Relaxed surfaces of CuS2 (P-421m)

Miller indices refer to the conventional cell with roughly a = 5.3 Å, c = 4.0 Å. A slab's termination, or an adsorbate's site, needn't be the most stable one. Unless it was free, the lattice is the bulk crystal's, which may come from another functional.

A (001) slab (8 Cu and 16 S atoms), relaxed in r2SCAN+rVV10:
24
Lattice="5.4049 0 0 0 5.4049 0 0 0 26.8232" pbc="T T F"
S 1.981 0.721 7.021
S 3.424 4.684 7.021
Cu 0 0 7.798
Cu 2.702 2.702 7.798
S 4.684 1.982 8.543
S 0.721 3.423 8.543
S 1.982 0.72 10.769
S 3.423 4.684 10.769
Cu 0 0 11.544
Cu 2.702 2.702 11.544
S 4.684 1.982 12.321
S 0.72 3.423 12.321
S 1.982 0.72 14.502
S 3.423 4.684 14.502
Cu 0 0 15.28
Cu 2.702 2.702 15.28
S 4.684 1.982 16.054
S 0.72 3.423 16.054
S 1.982 0.721 18.28
S 3.423 4.684 18.28
Cu 0 0 19.025
Cu 2.702 2.702 19.025
S 4.684 1.981 19.802
S 0.721 3.424 19.802
